Relaxed structures from a DFT study of these cases:
- Mo(C6H6)2 adsorbed on a full inhibitor layer of acetylacetone (enol) (bound by Hacac → C5H7O2* + ½ H2; 3.4 per nm²) on bare TiN(100)
- the reaction [C5H7O2]* + Mo(C6H6)2 → [C5H7O2]Mo(C6H6)* + C6H6 at a full inhibitor layer of acetylacetone (enol) (bound by Hacac → C5H7O2* + ½ H2; 3.4 per nm²) on bare TiN(100)
- the reaction Mo(C6H6)2 → C12H11Mo* + H* (by C-H scission, on the surface's metal atoms) at a full inhibitor layer of acetylacetone (enol) (bound by Hacac → C5H7O2* + ½ H2; 3.4 per nm²) on bare TiN(100)
- Mo(C6H6)2 adsorbed on a full inhibitor layer of acetylacetone (enol) (bound by Hacac → C5H7O2* + ½ H2; 3.4 per nm²), less one molecule per cell, on bare TiN(100)
- the reaction [C5H7O2]* + Mo(C6H6)2 → [C5H7O2]Mo(C6H6)* + C6H6 at a full inhibitor layer of acetylacetone (enol) (bound by Hacac → C5H7O2* + ½ H2; 3.4 per nm²), less one molecule per cell, on bare TiN(100)
- the reaction Mo(C6H6)2 → C12H11Mo* + H* (by C-H scission, on the surface's metal atoms) at a full inhibitor layer of acetylacetone (enol) (bound by Hacac → C5H7O2* + ½ H2; 3.4 per nm²), less one molecule per cell, on bare TiN(100)

They can include metastable forms and reference structures, such as a clean host or a free molecule. Learned potentials proposed many of the starting structures, and made any amorphous part.

A slab (C37H47MoN80O10Ti80), relaxed in r2SCAN+rVV10 with the first 80 atoms held:
255
Lattice="13.3585 0 0 0 13.3585 0 0 0 30" pbc="T T F"
N 0 0 6
N 6.679 0 6
Ti 4.676 0.668 6
Ti 11.355 0.668 6
N 2.672 1.336 6
N 9.351 1.336 6
Ti 0.668 2.004 6
Ti 7.347 2.004 6
N 5.343 2.672 6
N 12.023 2.672 6
Ti 3.34 3.34 6
Ti 10.019 3.34 6
N 1.336 4.008 6
N 8.015 4.008 6
Ti 6.011 4.676 6
Ti 12.691 4.676 6
N 4.008 5.343 6
N 10.687 5.343 6
Ti 2.004 6.011 6
Ti 8.683 6.011 6
N 0 6.679 6
N 6.679 6.679 6
Ti 4.676 7.347 6
Ti 11.355 7.347 6
N 2.672 8.015 6
N 9.351 8.015 6
Ti 0.668 8.683 6
Ti 7.347 8.683 6
N 5.343 9.351 6
N 12.023 9.351 6
Ti 3.34 10.019 6
Ti 10.019 10.019 6
N 1.336 10.687 6
N 8.015 10.687 6
Ti 6.011 11.355 6
Ti 12.691 11.355 6
N 4.008 12.023 6
N 10.687 12.023 6
Ti 2.004 12.691 6
Ti 8.683 12.691 6
Ti 0 0 8.112
Ti 6.679 0 8.112
N 4.676 0.668 8.112
N 11.355 0.668 8.112
Ti 2.672 1.336 8.112
Ti 9.351 1.336 8.112
N 0.668 2.004 8.112
N 7.347 2.004 8.112
Ti 5.343 2.672 8.112
Ti 12.023 2.672 8.112
N 3.34 3.34 8.112
N 10.019 3.34 8.112
Ti 1.336 4.008 8.112
Ti 8.015 4.008 8.112
N 6.011 4.676 8.112
N 12.691 4.676 8.112
Ti 4.008 5.343 8.112
Ti 10.687 5.343 8.112
N 2.004 6.011 8.112
N 8.683 6.011 8.112
Ti 0 6.679 8.112
Ti 6.679 6.679 8.112
N 4.676 7.347 8.112
N 11.355 7.347 8.112
Ti 2.672 8.015 8.112
Ti 9.351 8.015 8.112
N 0.668 8.683 8.112
N 7.347 8.683 8.112
Ti 5.343 9.351 8.112
Ti 12.023 9.351 8.112
N 3.34 10.019 8.112
N 10.019 10.019 8.112
Ti 1.336 10.687 8.112
Ti 8.015 10.687 8.112
N 6.011 11.355 8.112
N 12.691 11.355 8.112
Ti 4.008 12.023 8.112
Ti 10.687 12.023 8.112
N 2.004 12.691 8.112
N 8.683 12.691 8.112
N 0.001 0.001 10.242
N 6.678 0.005 10.243
Ti 4.641 0.663 10.224
Ti 11.32 0.652 10.224
Ti 0.699 2.005 10.229
Ti 7.376 2.01 10.233
N 5.342 2.675 10.24
N 12.022 2.668 10.235
Ti 3.311 3.335 10.237
Ti 9.99 3.33 10.231
Ti 6.041 4.693 10.225
Ti 12.722 4.681 10.214
N 4.006 5.341 10.248
N 10.687 5.338 10.239
Ti 1.981 6.022 10.232
Ti 8.656 5.998 10.215
Ti 4.671 7.35 10.235
Ti 11.377 7.341 10.221
N 9.359 8.014 10.234
Ti 0.694 8.675 10.227
Ti 7.342 8.657 10.206
N 12.03 9.349 10.237
N 5.339 9.351 10.239
Ti 3.322 10.029 10.228
Ti 10.027 10.047 10.208
N 8.01 10.689 10.236
Ti 5.99 11.361 10.223
Ti 12.697 11.35 10.229
Ti 2.032 12.682 10.23
Ti 8.712 12.706 10.219
N 2.672 1.334 10.27
N 9.351 1.338 10.269
N 1.336 4.01 10.266
N 8.012 4.006 10.261
N -0.001 6.684 10.258
N 6.671 6.681 10.256
N 2.678 8.014 10.269
N 1.334 10.687 10.265
N 4.01 12.019 10.263
N 10.695 12.021 10.258
Ti 5.338 2.675 12.215
Ti 12.011 2.668 12.208
Ti 10.683 5.347 12.22
Ti 4.005 5.357 12.231
Ti 9.35 8.017 12.208
Ti 5.353 9.346 12.225
Ti 12.02 9.352 12.22
Ti 8.021 10.683 12.21
Ti 13.356 13.347 12.218
Ti 6.68 13.352 12.219
N 4.699 0.675 12.328
N 11.378 0.67 12.329
N 0.649 1.996 12.335
N 7.328 1.996 12.343
N 5.986 4.676 12.321
N 12.662 4.673 12.292
N 2.015 6.006 12.324
N 8.708 6.024 12.323
N 4.68 7.346 12.345
N 11.332 7.351 12.344
N 0.656 8.684 12.301
N 7.362 8.703 12.331
N 3.358 10.011 12.303
N 10.014 9.995 12.339
N 12.69 11.352 12.328
N 1.99 12.694 12.308
N 8.662 12.679 12.324
Ti 2.67 1.328 12.433
Ti 9.356 1.327 12.433
N 3.35 3.354 12.37
N 10.035 3.352 12.359
Ti 1.334 3.999 12.39
Ti 8.023 4.003 12.392
Ti 0.011 6.678 12.386
Ti 6.704 6.678 12.397
Ti 2.68 8.025 12.435
Ti 1.343 10.683 12.425
N 6.039 11.345 12.353
Ti 4.007 12.022 12.416
Ti 10.686 12.021 12.412
O 2.75 1.262 14.422
O 9.464 1.274 14.419
O 0.967 4.118 14.41
O 7.749 4.168 14.386
O 13.225 6.734 14.396
O 6.761 6.835 14.414
O 2.614 8.071 14.393
O 1.334 10.643 14.374
O 4.034 12.036 14.373
O 10.626 11.986 14.37
H 12.035 2.129 14.789
H 5.409 2.39 14.814
H 0.394 1.777 15.087
C 13.281 3.873 15.087
H 7.065 1.873 15.158
C 6.776 4.001 15.185
C 12.468 6.23 15.283
H 10.974 7.738 15.267
C 12.927 2.43 15.361
C 6.299 2.596 15.429
C 6.272 6.415 15.506
C 3.205 1.246 15.61
C 12.423 4.866 15.598
C 2.159 8.06 15.581
C 1.239 10.398 15.614
C 10.433 12.09 15.62
C 4.236 12.313 15.592
C 9.704 1.127 15.657
H 3.175 3.371 15.821
C 6.135 5.06 15.844
H 1.81 5.982 15.755
H 9.608 3.24 15.916
H 5.805 10.905 15.901
C 11.582 7.204 16.005
H 5.034 8.091 15.96
H 13.246 12.014 15.974
H 9.831 10.119 16.106
C 3.885 0.17 16.197
C 1.566 9.168 16.207
H 11.568 10.357 16.154
H 11.651 4.539 16.284
C 2.316 6.765 16.325
C 10.078 13.277 16.266
H 12.648 2.284 16.408
C 2.97 2.488 16.43
H 3.371 6.486 16.367
C 5.804 7.488 16.449
H 4.219 10.367 16.444
C 10.613 10.823 16.408
C 4.891 11.231 16.405
C 9.535 2.343 16.53
H 5.971 2.448 16.459
H 12.222 7.954 16.48
C 0.744 11.539 16.46
H 1.533 12.296 16.523
H 1.918 2.552 16.719
H 5.493 4.814 16.681
H 6.648 8.153 16.655
H 10.935 6.747 16.753
H 8.548 2.346 17.001
H 4.165 0.288 17.236
H 8.936 5.229 17.248
H 10.27 2.367 17.336
H 3.577 2.502 17.335
H 1.911 6.809 17.336
H 1.341 9.065 17.262
H 10.095 13.269 17.349
H 5.425 7.094 17.392
H 5.126 11.548 17.42
H 10.548 10.978 17.484
H 0.473 11.23 17.47
H 8.791 8.713 17.654
C 8.999 5.098 18.323
H 11.175 5.105 18.401
H 6.85 5.059 18.586
C 8.902 8.622 18.728
H 11.073 8.62 18.665
C 10.257 5.026 18.972
C 7.809 4.998 19.085
H 6.766 8.563 19.117
C 10.198 8.567 19.301
C 7.756 8.532 19.556
Mo 9.058 6.703 19.934
C 10.323 4.862 20.379
C 7.874 4.837 20.491
C 10.346 8.416 20.702
H 11.287 4.817 20.872
C 7.906 8.382 20.957
H 6.962 4.77 21.072
C 9.132 4.77 21.14
H 11.337 8.356 21.139
C 9.2 8.323 21.53
H 7.029 8.295 21.589
H 9.183 4.653 22.215
H 9.314 8.188 22.599

A slab (C25H35N80O10Ti80), relaxed in r2SCAN+rVV10 with the first 80 atoms held:
230
Lattice="13.3585 0 0 0 13.3585 0 0 0 25" pbc="T T F"
N 0 0 6
N 6.679 0 6
Ti 4.676 0.668 6
Ti 11.355 0.668 6
N 2.672 1.336 6
N 9.351 1.336 6
Ti 0.668 2.004 6
Ti 7.347 2.004 6
N 5.343 2.672 6
N 12.023 2.672 6
Ti 3.34 3.34 6
Ti 10.019 3.34 6
N 1.336 4.008 6
N 8.015 4.008 6
Ti 6.011 4.676 6
Ti 12.691 4.676 6
N 4.008 5.343 6
N 10.687 5.343 6
Ti 2.004 6.011 6
Ti 8.683 6.011 6
N 0 6.679 6
N 6.679 6.679 6
Ti 4.676 7.347 6
Ti 11.355 7.347 6
N 2.672 8.015 6
N 9.351 8.015 6
Ti 0.668 8.683 6
Ti 7.347 8.683 6
N 5.343 9.351 6
N 12.023 9.351 6
Ti 3.34 10.019 6
Ti 10.019 10.019 6
N 1.336 10.687 6
N 8.015 10.687 6
Ti 6.011 11.355 6
Ti 12.691 11.355 6
N 4.008 12.023 6
N 10.687 12.023 6
Ti 2.004 12.691 6
Ti 8.683 12.691 6
Ti 0 0 8.112
Ti 6.679 0 8.112
N 4.676 0.668 8.112
N 11.355 0.668 8.112
Ti 2.672 1.336 8.112
Ti 9.351 1.336 8.112
N 0.668 2.004 8.112
N 7.347 2.004 8.112
Ti 5.343 2.672 8.112
Ti 12.023 2.672 8.112
N 3.34 3.34 8.112
N 10.019 3.34 8.112
Ti 1.336 4.008 8.112
Ti 8.015 4.008 8.112
N 6.011 4.676 8.112
N 12.691 4.676 8.112
Ti 4.008 5.343 8.112
Ti 10.687 5.343 8.112
N 2.004 6.011 8.112
N 8.683 6.011 8.112
Ti 0 6.679 8.112
Ti 6.679 6.679 8.112
N 4.676 7.347 8.112
N 11.355 7.347 8.112
Ti 2.672 8.015 8.112
Ti 9.351 8.015 8.112
N 0.668 8.683 8.112
N 7.347 8.683 8.112
Ti 5.343 9.351 8.112
Ti 12.023 9.351 8.112
N 3.34 10.019 8.112
N 10.019 10.019 8.112
Ti 1.336 10.687 8.112
Ti 8.015 10.687 8.112
N 6.011 11.355 8.112
N 12.691 11.355 8.112
Ti 4.008 12.023 8.112
Ti 10.687 12.023 8.112
N 2.004 12.691 8.112
N 8.683 12.691 8.112
N 0.001 0.001 10.242
N 6.678 0.005 10.243
Ti 4.64 0.662 10.223
Ti 11.32 0.652 10.225
Ti 0.699 2.004 10.229
Ti 7.376 2.01 10.232
N 5.342 2.675 10.238
N 12.022 2.668 10.235
Ti 3.31 3.336 10.236
Ti 9.99 3.33 10.23
Ti 6.041 4.694 10.223
Ti 12.722 4.682 10.215
N 4.007 5.341 10.247
N 10.688 5.338 10.24
Ti 1.981 6.022 10.231
Ti 8.657 5.998 10.215
Ti 11.378 7.34 10.222
Ti 4.672 7.35 10.234
N 9.359 8.014 10.234
Ti 0.693 8.674 10.228
Ti 7.343 8.656 10.206
N 12.03 9.349 10.237
N 5.34 9.352 10.238
Ti 3.321 10.029 10.228
Ti 10.027 10.047 10.209
N 8.01 10.689 10.236
Ti 5.99 11.361 10.223
Ti 12.696 11.35 10.231
Ti 2.031 12.681 10.23
Ti 8.712 12.706 10.22
N 2.672 1.334 10.27
N 9.351 1.338 10.269
N 1.336 4.01 10.264
N 8.012 4.006 10.261
N 0 6.684 10.26
N 6.672 6.681 10.257
N 2.678 8.015 10.268
N 1.333 10.687 10.265
N 4.01 12.019 10.263
N 10.695 12.021 10.26
Ti 5.337 2.674 12.212
Ti 12.011 2.669 12.208
Ti 10.683 5.346 12.22
Ti 4.007 5.357 12.23
Ti 9.351 8.016 12.208
Ti 5.353 9.347 12.224
Ti 12.02 9.352 12.221
Ti 8.021 10.683 12.21
Ti 13.355 13.347 12.219
Ti 6.679 13.353 12.219
N 4.699 0.675 12.327
N 11.378 0.67 12.331
N 0.65 1.996 12.335
N 7.327 1.996 12.342
N 5.985 4.675 12.32
N 12.662 4.672 12.296
N 2.017 6.006 12.322
N 8.708 6.024 12.322
N 4.681 7.346 12.342
N 11.333 7.351 12.349
N 0.656 8.683 12.301
N 7.362 8.703 12.331
N 3.358 10.012 12.302
N 10.014 9.995 12.339
N 12.689 11.352 12.331
N 1.989 12.694 12.309
N 8.662 12.68 12.325
Ti 2.67 1.328 12.432
Ti 9.357 1.329 12.431
N 3.351 3.353 12.368
N 10.034 3.353 12.357
Ti 1.338 3.998 12.389
Ti 8.021 4.003 12.392
Ti 0.012 6.677 12.391
Ti 6.702 6.678 12.402
Ti 2.682 8.025 12.432
Ti 1.343 10.682 12.425
N 6.038 11.345 12.353
Ti 4.006 12.022 12.415
Ti 10.684 12.022 12.416
O 2.757 1.269 14.421
O 9.47 1.29 14.42
O 0.992 4.111 14.403
O 7.753 4.164 14.377
O 13.244 6.724 14.4
O 6.754 6.819 14.41
O 2.627 8.075 14.389
O 1.334 10.637 14.373
O 4.03 12.038 14.372
O 10.612 11.981 14.38
H 12.072 2.129 14.803
H 5.449 2.407 14.832
H 0.429 1.769 15.089
C 13.323 3.867 15.107
H 7.089 1.875 15.208
C 6.818 4.007 15.22
C 12.525 6.223 15.321
C 12.966 2.423 15.374
H 11.052 7.752 15.351
C 6.326 2.607 15.467
C 6.332 6.421 15.537
C 3.218 1.255 15.606
C 12.491 4.862 15.648
C 2.191 8.066 15.583
C 1.242 10.392 15.614
C 10.423 12.099 15.63
C 4.232 12.315 15.591
C 9.722 1.149 15.656
H 3.22 3.381 15.811
H 1.875 5.984 15.777
H 9.645 3.269 15.914
C 6.229 5.074 15.913
H 5.798 10.906 15.903
H 5.141 8.129 15.995
H 13.215 11.978 15.978
C 11.661 7.196 16.07
H 11.496 10.316 16.126
C 3.889 0.174 16.195
C 1.589 9.169 16.209
H 9.746 10.17 16.214
C 2.38 6.779 16.333
C 10.088 13.298 16.268
H 12.693 2.27 16.421
C 2.999 2.503 16.422
H 11.745 4.545 16.366
H 3.44 6.516 16.357
H 4.21 10.367 16.438
C 10.587 10.838 16.434
C 4.882 11.23 16.404
C 9.57 2.372 16.527
H 5.977 2.465 16.49
C 5.903 7.511 16.479
C 0.729 11.527 16.458
H 1.501 12.303 16.507
H 12.312 7.927 16.56
H 1.948 2.584 16.709
H 6.762 8.159 16.671
H 5.64 4.842 16.793
H 11.019 6.72 16.81
H 8.585 2.38 17.003
H 4.171 0.292 17.234
H 10.316 2.387 17.323
H 3.604 2.511 17.328
H 1.375 9.068 17.266
H 1.992 6.822 17.35
H 5.525 7.133 17.428
H 5.112 11.545 17.421
H 10.114 13.297 17.351
H 10.61 11.023 17.507
H 0.476 11.218 17.472

A slab (C37H47MoN80O10Ti80), relaxed in r2SCAN+rVV10 with the first 80 atoms held:
255
Lattice="13.3585 0 0 0 13.3585 0 0 0 30" pbc="T T F"
N 0 0 6
N 6.679 0 6
Ti 4.676 0.668 6
Ti 11.355 0.668 6
N 2.672 1.336 6
N 9.351 1.336 6
Ti 0.668 2.004 6
Ti 7.347 2.004 6
N 5.343 2.672 6
N 12.023 2.672 6
Ti 3.34 3.34 6
Ti 10.019 3.34 6
N 1.336 4.008 6
N 8.015 4.008 6
Ti 6.011 4.676 6
Ti 12.691 4.676 6
N 4.008 5.343 6
N 10.687 5.343 6
Ti 2.004 6.011 6
Ti 8.683 6.011 6
N 0 6.679 6
N 6.679 6.679 6
Ti 4.676 7.347 6
Ti 11.355 7.347 6
N 2.672 8.015 6
N 9.351 8.015 6
Ti 0.668 8.683 6
Ti 7.347 8.683 6
N 5.343 9.351 6
N 12.023 9.351 6
Ti 3.34 10.019 6
Ti 10.019 10.019 6
N 1.336 10.687 6
N 8.015 10.687 6
Ti 6.011 11.355 6
Ti 12.691 11.355 6
N 4.008 12.023 6
N 10.687 12.023 6
Ti 2.004 12.691 6
Ti 8.683 12.691 6
Ti 0 0 8.112
Ti 6.679 0 8.112
N 4.676 0.668 8.112
N 11.355 0.668 8.112
Ti 2.672 1.336 8.112
Ti 9.351 1.336 8.112
N 0.668 2.004 8.112
N 7.347 2.004 8.112
Ti 5.343 2.672 8.112
Ti 12.023 2.672 8.112
N 3.34 3.34 8.112
N 10.019 3.34 8.112
Ti 1.336 4.008 8.112
Ti 8.015 4.008 8.112
N 6.011 4.676 8.112
N 12.691 4.676 8.112
Ti 4.008 5.343 8.112
Ti 10.687 5.343 8.112
N 2.004 6.011 8.112
N 8.683 6.011 8.112
Ti 0 6.679 8.112
Ti 6.679 6.679 8.112
N 4.676 7.347 8.112
N 11.355 7.347 8.112
Ti 2.672 8.015 8.112
Ti 9.351 8.015 8.112
N 0.668 8.683 8.112
N 7.347 8.683 8.112
Ti 5.343 9.351 8.112
Ti 12.023 9.351 8.112
N 3.34 10.019 8.112
N 10.019 10.019 8.112
Ti 1.336 10.687 8.112
Ti 8.015 10.687 8.112
N 6.011 11.355 8.112
N 12.691 11.355 8.112
Ti 4.008 12.023 8.112
Ti 10.687 12.023 8.112
N 2.004 12.691 8.112
N 8.683 12.691 8.112
N 0.002 0.004 10.241
N 6.677 0.004 10.238
Ti 4.643 0.666 10.225
Ti 11.323 0.658 10.229
Ti 0.695 2.008 10.225
Ti 7.371 2.013 10.238
N 5.34 2.674 10.235
N 12.019 2.671 10.244
Ti 3.311 3.331 10.24
Ti 6.038 4.689 10.221
Ti 12.719 4.682 10.227
N 4.003 5.342 10.243
N 10.688 5.336 10.246
Ti 1.974 6.025 10.232
Ti 8.66 5.996 10.213
Ti 11.381 7.337 10.229
Ti 4.669 7.353 10.228
N 9.361 8.014 10.233
Ti 0.691 8.669 10.233
Ti 7.346 8.659 10.198
N 12.031 9.348 10.236
N 5.34 9.352 10.235
Ti 3.32 10.027 10.223
Ti 10.029 10.046 10.212
N 8.013 10.691 10.233
Ti 12.702 11.349 10.215
Ti 5.991 11.36 10.216
Ti 2.031 12.686 10.229
Ti 8.711 12.711 10.219
N 2.671 1.334 10.273
N 9.348 1.339 10.278
Ti 9.989 3.328 10.25
N 1.335 4.011 10.256
N 8.012 4.005 10.264
N 6.673 6.681 10.254
N 13.357 6.681 10.273
N 2.676 8.015 10.267
N 1.335 10.686 10.261
N 4.01 12.019 10.259
N 10.696 12.022 10.253
Ti 5.327 2.671 12.225
Ti 12.006 2.664 12.223
Ti 4.006 5.366 12.222
Ti 10.682 5.35 12.228
Ti 9.348 8.019 12.206
Ti 5.358 9.347 12.217
Ti 12.022 9.348 12.22
Ti 8.027 10.69 12.207
Ti 6.673 13.347 12.21
Ti -0.001 13.352 12.215
N 4.695 0.67 12.33
N 0.651 1.993 12.329
N 7.324 1.99 12.337
N 5.98 4.686 12.306
N 12.661 4.669 12.323
N 2.022 6.011 12.313
N 8.704 6.023 12.322
N 4.686 7.349 12.339
N 0.657 8.684 12.305
N 7.364 8.712 12.305
N 3.359 10.012 12.292
N 10.014 9.999 12.348
N 6.041 11.344 12.341
N 12.695 11.354 12.301
N 1.991 12.696 12.313
N 8.669 12.67 12.327
N 11.37 0.674 12.351
Ti 2.671 1.312 12.442
Ti 9.347 1.316 12.431
N 10.02 3.345 12.406
N 3.351 3.354 12.361
Ti 1.347 3.992 12.384
Ti 7.999 4.012 12.386
Ti 0.009 6.676 12.443
Ti 6.695 6.691 12.389
N 11.335 7.354 12.366
Ti 2.678 8.035 12.437
Ti 1.338 10.691 12.417
Ti 4.005 12.016 12.406
Ti 10.713 12.03 12.38
O 1.33 10.66 14.35
O 1.131 4.104 14.355
O 7.589 4.167 14.4
O 13.345 6.725 14.436
O 6.847 6.959 14.371
O 2.674 8.116 14.392
O 4.07 12.015 14.356
O 10.785 11.963 14.37
O 9.172 1.09 14.527
O 2.726 1.245 14.461
H 4.708 3.047 14.473
H 6.192 2.036 14.649
H 12.093 2.466 14.874
H 10.533 4.559 14.963
H 0.366 1.789 15.061
C 5.622 2.866 15.066
C 6.455 4.102 15.136
H 10.182 9.531 15.139
C 0.251 3.929 15.252
C 10.034 11.634 15.341
C 13.04 2.548 15.436
H 9.512 6.83 15.437
C 8.769 0.443 15.534
C 6.339 6.595 15.486
C 13.039 6.314 15.602
C 2.485 8.261 15.639
C 1.405 10.53 15.609
C 4.341 12.306 15.559
C 3.118 1.146 15.668
H 6.069 11.071 15.718
C 5.94 5.283 15.769
C 10.135 4.789 15.945
C 10.287 10.276 15.935
C 9.061 12.463 15.885
H 5.255 2.559 16.046
C 13.122 4.984 16.031
H 3.603 6.492 16.041
H 5.229 8.304 16.047
H 2.718 3.208 16.113
H 11.662 7.865 16.056
H 13.124 11.805 16.06
C 3.901 0.109 16.201
C 9.534 6.063 16.203
C 1.968 9.418 16.248
H 1.343 12.569 16.204
H 7.884 2.219 16.344
H 11.322 10.221 16.282
C 5.177 11.306 16.306
H 6.837 0.778 16.428
Mo 8.075 4.521 16.436
C 6.054 7.708 16.449
H 4.602 10.382 16.414
C 0.792 11.646 16.406
C 7.865 1.141 16.527
H 12.769 2.358 16.476
H 1.927 6.411 16.544
C 2.802 7.068 16.499
C 12.49 7.347 16.541
H 6.921 8.371 16.501
C 2.703 2.242 16.619
H 5.25 5.114 16.589
H 10.424 2.761 16.671
H 13.263 8.095 16.736
H 9.616 10.031 16.758
H 8.55 12.093 16.766
C 10.086 3.755 16.928
H 12.594 4.736 16.941
H 1.681 2.07 16.962
H 4.157 0.2 17.25
H 1.927 9.41 17.331
H 5.471 11.658 17.294
H 5.794 7.354 17.446
H 3.338 2.263 17.503
C 8.879 6.277 17.464
H 12.144 6.914 17.479
H 3.07 7.351 17.518
H 0.798 11.455 17.478
H 8.188 0.956 17.553
H 8.367 7.212 17.643
C 9.362 3.968 18.144
H 5.473 2.237 18.384
H 4.082 4.297 18.414
C 8.804 5.242 18.441
H 9.217 3.147 18.834
C 5.617 2.985 19.157
C 4.843 4.14 19.171
H 8.214 5.378 19.337
H 7.171 1.873 20.138
C 6.574 2.778 20.145
C 5.038 5.096 20.162
H 4.436 5.997 20.17
C 6.766 3.73 21.138
C 6 4.891 21.145
H 7.513 3.57 21.906
H 6.152 5.636 21.917
